Relaxed structures from a DFT study of these cases:
- Ru on Si's site paired with interstitial Si in Ru2Si (Pnma)
- interstitial Ru in Ru2Si (Pnma)
- Ru vacancy in Ru2Si (Pnma)
- Si on Ru's site in Ru2Si (Pnma)
- Si vacancy in Ru2Si (Pnma)
- Ru on Si's site in Ru2Si (Pnma)

They can include metastable forms and reference structures, such as a clean host or a free molecule. Learned potentials proposed many of the starting structures, and made any amorphous part.

A periodic cell (Ru65Si31), relaxed in r2SCAN:
96
Lattice="0 -8.0107 7.3918 0 8.0107 7.3918 -10.5297 0 7.3918" pbc="T T T"
Si -1.041 0.958 2.969
Ru -1.757 -1.01 4.181
Ru -1.749 2.956 4.17
Si -4.204 -0.995 4.427
Ru -0.07 -3.004 5.206
Ru -5.336 0.978 5.271
Ru -0.074 1.008 5.261
Ru -0.115 5.006 5.289
Ru -2.704 -3.004 5.83
Ru -2.706 0.976 5.839
Si -1.549 -5.004 6.658
Si -6.811 -1.007 6.656
Si -1.549 -1.004 6.659
Si -1.603 3.005 6.671
Ru -4.355 -1 6.939
Ru -4.384 3.006 6.915
Ru -0.827 -3.004 7.819
Ru -0.889 -7.012 7.875
Ru -6.156 -3.004 7.886
Ru -6.144 0.998 7.879
Ru -0.889 1.003 7.876
Ru -0.874 5.006 7.857
Si -3.715 -3.004 8.129
Si -8.943 0.993 8.094
Si -3.692 1.009 8.123
Si -3.722 5.006 8.146
Ru -2.489 -4.9 9.022
Ru -2.489 -1.109 9.022
Ru -7.815 -0.993 8.952
Ru -7.813 2.984 8.953
Ru -2.552 3.017 8.968
Ru -2.552 6.995 8.967
Ru -5.181 -5.008 9.526
Ru -10.444 -1.022 9.508
Ru -5.181 -1.001 9.526
Ru -5.191 3.005 9.529
Ru -1.134 -3.004 10.263
Si -1.081 5.006 10.338
Si -6.306 -3.005 10.382
Si -6.319 1.006 10.373
Si -1.041 1.044 10.361
Si -6.333 5.006 10.378
Ru -3.495 -7.002 10.579
Ru -8.739 -3.004 10.588
Ru -3.587 -3.004 10.646
Ru -8.78 1.002 10.605
Ru -3.495 0.993 10.579
Ru -3.521 5.006 10.618
Ru -7.013 -5.016 11.572
Ru -7.013 -0.993 11.572
Ru -1.749 -0.954 11.562
Ru -7.044 3.014 11.568
Ru -1.757 3.011 11.573
Ru -7.044 6.998 11.568
Si -9.469 -5.01 11.795
Si -4.235 -5.034 11.83
Si -9.469 -0.999 11.795
Si -4.235 -0.975 11.83
Si -9.508 3.027 11.795
Si -4.204 2.997 11.818
Ru -5.354 -3.004 12.685
Ru -5.336 1.024 12.662
Ru -0.074 0.994 12.653
Ru -5.343 5.006 12.665
Ru -7.967 -7.021 13.202
Ru -7.979 -3.004 13.208
Ru -2.738 -3.005 13.246
Ru -7.968 1.012 13.202
Ru -2.706 1.025 13.231
Ru -7.985 5.006 13.217
Si -6.811 3.008 14.048
Si -6.838 -5.008 14.054
Si -6.838 -1.001 14.054
Si -1.603 -1.004 14.062
Ru -9.624 -5.015 14.268
Ru -9.624 -0.994 14.268
Ru -4.384 -1.004 14.307
Ru -9.663 3.004 14.293
Ru -4.356 3.002 14.331
Ru -9.663 7.009 14.293
Ru -6.169 -3.004 15.29
Ru -6.144 1.004 15.271
Si -8.924 -3.004 15.507
Si -8.943 1.009 15.486
Si -3.693 0.993 15.515
Si -8.943 5.006 15.502
Ru -7.813 -0.982 16.345
Ru -7.815 2.995 16.344
Ru -10.423 -5.077 16.871
Ru -5.191 -1.003 16.921
Ru -10.423 -0.932 16.871
Ru -10.444 3.024 16.9
Si -6.319 0.995 17.765
Ru -8.814 -3.005 17.989
Ru -8.779 1 17.997
Si -9.508 -1.026 19.187

A periodic cell (Ru63Si33), relaxed in r2SCAN:
96
Lattice="0 -8.0107 7.3918 0 8.0107 7.3918 -10.5297 0 7.3918" pbc="T T T"
Si -1.049 1.009 2.969
Ru -1.741 -1.001 4.16
Ru -1.777 3.023 4.162
Si -4.194 -1.001 4.43
Ru -0.074 -3.014 5.26
Ru -5.327 1.008 5.276
Ru -0.074 1.012 5.26
Ru -0.08 5.014 5.255
Ru -2.688 -3.007 5.784
Ru -2.688 1.006 5.784
Si -1.548 -1.001 6.634
Si -1.559 -5.011 6.65
Si -6.805 -1.001 6.689
Si -1.559 3.009 6.65
Ru -4.359 -1.001 6.887
Ru -4.394 3.012 6.894
Ru -0.894 -7.009 7.866
Ru -0.88 -3.006 7.867
Ru -0.88 1.005 7.867
Ru -0.894 5.007 7.866
Ru -6.023 -2.966 8.015
Si -3.569 -3.045 8.025
Ru -6.023 0.964 8.015
Si -3.569 1.043 8.025
Si -8.983 1.001 8.134
Si -3.681 5.005 8.102
Ru -2.574 -1.001 8.926
Ru -2.552 -5.021 8.957
Ru -7.79 -1.001 8.954
Ru -7.82 3 8.979
Ru -2.552 3.02 8.957
Ru -2.552 7.01 8.957
Si -5.125 -1.001 9.3
Ru -5.187 -5.067 9.523
Ru -10.43 -1.001 9.525
Ru -5.187 3.065 9.523
Si -6.367 -3.096 10.424
Si -1.112 -2.996 10.35
Si -1.113 0.995 10.35
Si -6.367 1.095 10.424
Si -6.321 5.028 10.381
Si -1.049 5 10.361
Ru -3.633 -2.936 10.527
Ru -3.633 0.934 10.527
Ru -3.511 -7.014 10.607
Ru -8.781 -2.998 10.603
Ru -8.781 0.996 10.603
Ru -3.511 5.013 10.607
Ru -6.925 -1.001 11.501
Ru -1.795 -1.001 11.546
Ru -7.029 -5.048 11.616
Ru -7.029 3.047 11.616
Ru -1.777 2.986 11.554
Ru -7.02 7.01 11.596
Si -9.482 -5.004 11.805
Si -4.22 -4.98 11.797
Si -9.389 -1.001 11.838
Si -9.482 3.003 11.805
Si -4.22 2.979 11.797
Si -4.213 -1.001 11.913
Ru -0.08 0.995 12.647
Ru -5.358 -3.002 12.668
Ru -5.358 1 12.668
Ru -5.327 5.001 12.667
Ru -7.971 -3.006 13.217
Ru -2.718 -2.997 13.192
Ru -7.971 1.005 13.217
Ru -2.718 0.996 13.192
Ru -7.945 -7.032 13.276
Ru -7.945 5.03 13.276
Si -6.873 -1.001 14.049
Si -1.575 -1.001 14.039
Si -6.832 -5.042 14.113
Si -6.832 3.04 14.113
Ru -9.637 -5.004 14.294
Ru -9.641 -1.001 14.302
Ru -4.409 -1.001 14.333
Ru -9.637 3.002 14.294
Ru -4.394 2.997 14.286
Ru -9.668 7.01 14.297
Ru -6.154 -2.996 15.272
Ru -6.154 0.995 15.271
Si -8.948 -3.003 15.52
Si -8.948 1.002 15.52
Si -3.681 1.004 15.493
Si -8.983 5.008 15.525
Ru -7.825 -1.001 16.37
Ru -7.82 3.009 16.371
Ru -10.456 -4.998 16.907
Ru -10.47 -1.001 16.912
Ru -5.188 -1.001 16.927
Ru -10.456 2.997 16.907
Si -6.321 0.981 17.773
Ru -8.769 -3.007 18.013
Ru -8.769 1.005 18.013
Si -9.472 -1.001 19.203

A periodic cell (Ru63Si33), relaxed in r2SCAN:
96
Lattice="0 -8.0107 7.3918 0 8.0107 7.3918 -10.5297 0 7.3918" pbc="T T T"
Si -1.09 1.016 2.963
Ru -1.756 -0.995 4.172
Ru -1.738 3.054 4.166
Si -4.214 -1 4.424
Ru -0.079 1.024 5.249
Ru -0.074 -3.003 5.281
Ru -5.36 0.972 5.302
Ru -0.059 5.008 5.294
Ru -2.705 -3.003 5.8
Ru -2.704 1.007 5.807
Si -1.577 -4.985 6.663
Si -6.849 -1.016 6.676
Si -1.577 -1.02 6.664
Si -1.57 2.999 6.661
Ru -4.389 -0.994 6.928
Ru -4.405 3.022 6.886
Ru -0.899 -6.984 7.862
Ru -6.125 -3.003 7.858
Ru -0.867 -3.003 7.877
Ru -6.118 0.941 7.945
Ru -0.899 0.979 7.862
Ru -0.874 5.008 7.879
Si -3.681 -3.003 8.059
Si -8.968 1.007 8.126
Si -3.66 1.01 8.091
Si -3.703 5.008 8.112
Ru -2.56 3.014 8.948
Ru -2.561 7.002 8.947
Ru -2.575 -4.939 8.977
Ru -2.575 -1.067 8.978
Ru -7.836 -1.022 8.971
Ru -7.815 3.006 8.954
Ru -10.468 -0.974 9.507
Ru -5.186 3.007 9.509
Ru -5.187 -4.898 9.623
Ru -5.188 -1.108 9.623
Si -6.566 -3.003 10.276
Si -6.307 5.008 10.306
Si -0.782 -3.003 10.37
Si -6.291 0.991 10.405
Si -1.091 0.989 10.355
Si -1.058 5.008 10.368
Ru -3.536 -7.012 10.579
Ru -8.894 -3.003 10.591
Ru -8.747 1.003 10.605
Ru -3.537 1.007 10.579
Ru -3.511 5.008 10.597
Si -3.266 -3.003 10.671
Ru -7.084 -5.02 11.607
Ru -7.084 -0.986 11.607
Ru -1.737 -1.049 11.558
Ru -7.003 3.02 11.562
Ru -1.756 3 11.564
Ru -7.003 6.996 11.562
Si -9.522 -5.026 11.795
Si -9.522 -0.98 11.795
Si -9.453 3.009 11.801
Si -4.214 3.006 11.816
Si -4.147 -5.118 11.883
Si -4.146 -0.888 11.883
Ru -5.225 -3.003 12.334
Ru -0.079 0.981 12.641
Ru -5.338 5.008 12.645
Ru -5.36 1.033 12.694
Ru -7.97 -7.038 13.229
Ru -7.926 -3.003 13.188
Ru -2.698 -3.003 13.232
Ru -7.97 1.032 13.23
Ru -2.704 0.998 13.198
Ru -7.971 5.008 13.207
Si -6.832 -5.059 14.085
Si -1.57 -0.994 14.053
Si -6.832 -0.947 14.085
Si -6.849 3.021 14.068
Ru -9.64 -5.015 14.27
Ru -9.64 -0.991 14.27
Ru -4.405 -1.017 14.277
Ru -9.661 2.993 14.304
Ru -4.389 2.999 14.32
Ru -9.66 7.023 14.304
Ru -6.147 -3.003 15.202
Ru -6.117 1.064 15.337
Si -8.934 -3.003 15.469
Si -8.968 0.998 15.518
Si -3.66 0.995 15.483
Si -8.967 5.008 15.481
Ru -7.815 -1.001 16.346
Ru -7.836 3.027 16.363
Ru -10.442 -5.04 16.886
Ru -10.442 -0.966 16.886
Ru -5.186 -1.002 16.901
Ru -10.468 2.979 16.899
Si -6.29 1.014 17.797
Ru -8.768 -3.003 17.982
Ru -8.746 1.002 17.997
Si -9.452 -1.005 19.193

A periodic cell (Ru65Si32), relaxed in r2SCAN:
97
Lattice="0 -8.0107 7.3918 0 8.0107 7.3918 -10.5297 0 7.3918" pbc="T T T"
Si -1.06 0.962 2.957
Ru -1.802 -1.002 4.124
Ru -1.754 2.906 4.199
Si -4.229 -0.999 4.336
Ru -0.064 -2.979 5.214
Ru -0.058 0.985 5.247
Ru -5.401 1.037 5.267
Ru -0.085 4.912 5.326
Ru -2.712 -2.9 5.913
Ru -2.736 0.972 5.873
Si -1.105 -0.997 6.332
Ru -4.767 -1.019 6.643
Si -1.559 -4.961 6.676
Si -7.16 -1.002 6.729
Si -1.6 3.02 6.677
Ru -4.411 3.058 6.931
Ru -0.775 1.038 7.846
Ru -0.888 -6.993 7.894
Ru -6.224 -3.001 7.879
Ru -0.775 -2.971 7.875
Ru -2.694 -0.859 7.943
Ru -6.244 0.98 7.876
Ru -0.872 4.995 7.888
Si -8.975 0.983 8.083
Si -3.892 1.135 8.13
Si -3.813 -3 8.158
Si -3.696 5.018 8.151
Ru -2.466 -4.86 9.01
Ru -7.853 -0.995 8.994
Ru -7.807 2.985 8.952
Ru -2.526 3.012 8.972
Ru -2.585 7.006 9.001
Ru -5.186 -5.034 9.503
Ru -10.457 -1.013 9.503
Ru -5.146 -1.042 9.458
Ru -5.17 2.931 9.559
Si -2.575 -1.293 10.07
Si -1.08 5.012 10.341
Ru -1.081 -3.052 10.384
Si -6.295 -2.995 10.373
Si -6.33 0.963 10.366
Si -0.941 1.094 10.386
Si -6.32 5.01 10.383
Ru -3.361 0.888 10.54
Ru -3.521 -6.996 10.594
Ru -8.727 -2.996 10.573
Ru -8.769 1 10.587
Ru -3.534 4.979 10.633
Ru -3.677 -3.193 10.698
Ru -7.007 -5.006 11.531
Ru -7.057 2.999 11.536
Ru -6.988 -1.001 11.585
Ru -1.738 3.059 11.599
Ru -6.979 6.994 11.658
Si -9.419 -4.957 11.78
Si -9.437 -1.001 11.754
Si -4.124 2.919 11.807
Si -9.49 3.006 11.776
Si -4.215 -5.101 11.928
Si -4.296 -1.042 11.855
Ru -1.37 -0.871 11.915
Ru -5.302 1.012 12.627
Ru -5.349 4.888 12.645
Ru -5.394 -3.012 12.71
Ru -0.036 1.18 12.694
Ru -8.012 -6.949 13.188
Ru -7.977 -3.048 13.206
Ru -2.733 -2.997 13.232
Ru -7.939 1.039 13.178
Ru -8.002 4.962 13.194
Ru -2.684 1.065 13.256
Si -6.836 -5.005 14.044
Si -6.78 3.006 14.013
Si -6.819 -1.024 14.085
Si -1.702 -1.016 14.234
Ru -9.726 7.01 14.23
Ru -9.636 -4.953 14.312
Ru -9.404 -0.998 14.254
Ru -4.37 -0.995 14.301
Ru -9.643 2.98 14.292
Ru -4.351 3.01 14.333
Ru -6.142 0.996 15.24
Ru -6.162 -3.02 15.32
Si -8.881 -2.99 15.545
Si -8.868 1.012 15.5
Si -3.695 1.009 15.523
Si -8.968 5.022 15.479
Ru -7.799 2.998 16.324
Ru -7.813 -0.973 16.421
Ru -10.48 -0.928 16.833
Ru -10.413 -5.085 16.872
Ru -5.208 -1.003 16.903
Ru -10.417 3.031 16.893
Si -6.331 0.976 17.744
Ru -8.803 -3.01 17.994
Ru -8.786 1.004 18.002
Si -9.446 -1.022 19.154

A periodic cell (Ru65Si32), relaxed in r2SCAN:
97
Lattice="0 -8.0107 7.3918 0 8.0107 7.3918 -10.5297 0 7.3918" pbc="T T T"
Si -1.046 0.989 2.967
Ru -1.748 -1.006 4.19
Ru -1.744 2.99 4.159
Si -4.176 -0.988 4.398
Ru -0.065 -3.053 5.186
Ru -0.069 1.057 5.224
Ru -5.306 1.039 5.277
Ru -0.169 5.034 5.334
Ru -2.701 -3.012 5.813
Ru -2.701 0.987 5.824
Si -1.52 -4.982 6.636
Si -1.513 -1.001 6.63
Si -6.727 -1.004 6.72
Si -1.564 2.993 6.654
Ru -4.324 -0.996 6.905
Ru -4.398 2.99 6.941
Ru -0.849 -2.992 7.803
Ru -0.888 1.016 7.823
Ru -0.921 -6.982 7.888
Ru -6.136 -3.026 7.903
Ru -6.141 1.022 7.905
Ru -0.901 4.983 7.891
Si -3.697 -2.975 8.116
Si -8.963 1.025 8.14
Si -3.692 0.994 8.114
Si -3.709 5.016 8.163
Ru -2.494 -4.867 9.014
Ru -2.498 -1.067 9.037
Ru -7.836 -0.997 8.958
Ru -2.558 2.989 8.96
Ru -7.815 3.053 8.97
Ru -2.544 6.997 8.98
Ru -5.181 -5.027 9.534
Ru -10.474 -1.016 9.539
Ru -5.251 -0.996 9.467
Ru -5.194 3.031 9.536
Ru -1.175 -2.945 10.257
Si -1.165 0.962 10.298
Si -6.355 4.998 10.306
Si -6.345 -3.015 10.374
Si -6.347 1.026 10.377
Si -1.067 4.981 10.353
Ru -3.482 -6.995 10.58
Ru -8.759 -3.038 10.589
Ru -3.633 -2.982 10.619
Ru -8.788 1.038 10.598
Ru -3.583 0.99 10.576
Ru -3.497 5.004 10.619
Si -0.061 -1.026 11.283
Ru -6.705 6.995 11.547
Ru -7.04 -5.052 11.567
Ru -7.076 -0.991 11.573
Ru -1.752 2.977 11.551
Ru -7.072 3.056 11.569
Si -9.54 -0.996 11.706
Si -4.615 -0.983 11.737
Si -9.473 -5.093 11.773
Si -4.202 -5.018 11.827
Ru -2.246 -1.006 11.801
Si -4.176 2.998 11.824
Si -9.515 3.101 11.773
Ru -0.144 0.921 12.646
Ru -5.4 -3.071 12.672
Ru -5.386 1.088 12.665
Ru -5.312 4.95 12.668
Ru -7.989 -3.044 13.21
Ru -7.977 1.053 13.206
Ru -2.751 1.128 13.24
Ru -7.954 -7 13.261
Ru -2.783 -3.121 13.273
Ru -7.965 4.981 13.284
Si -6.793 -0.997 14.015
Si -6.817 -4.979 14.081
Ru -9.517 -0.998 14.09
Si -1.644 -1.007 14.126
Si -6.775 2.977 14.074
Ru -4.301 -1.004 14.194
Ru -9.628 -5.029 14.253
Ru -9.655 3.017 14.292
Ru -4.352 3.015 14.359
Ru -9.748 7.013 14.427
Ru -6.126 -2.982 15.26
Ru -6.106 0.983 15.258
Si -8.944 -2.999 15.523
Si -8.935 1.008 15.497
Si -3.673 0.982 15.525
Si -8.97 4.979 15.549
Ru -7.755 -0.994 16.281
Ru -7.805 2.952 16.36
Ru -10.383 -0.951 16.498
Ru -5.121 -1.003 16.814
Ru -10.428 -5.01 16.87
Ru -10.45 2.944 16.91
Si -6.319 1.003 17.714
Ru -8.784 0.868 18.028
Ru -8.837 -2.86 18.05
Si -8.732 -1.01 19.804
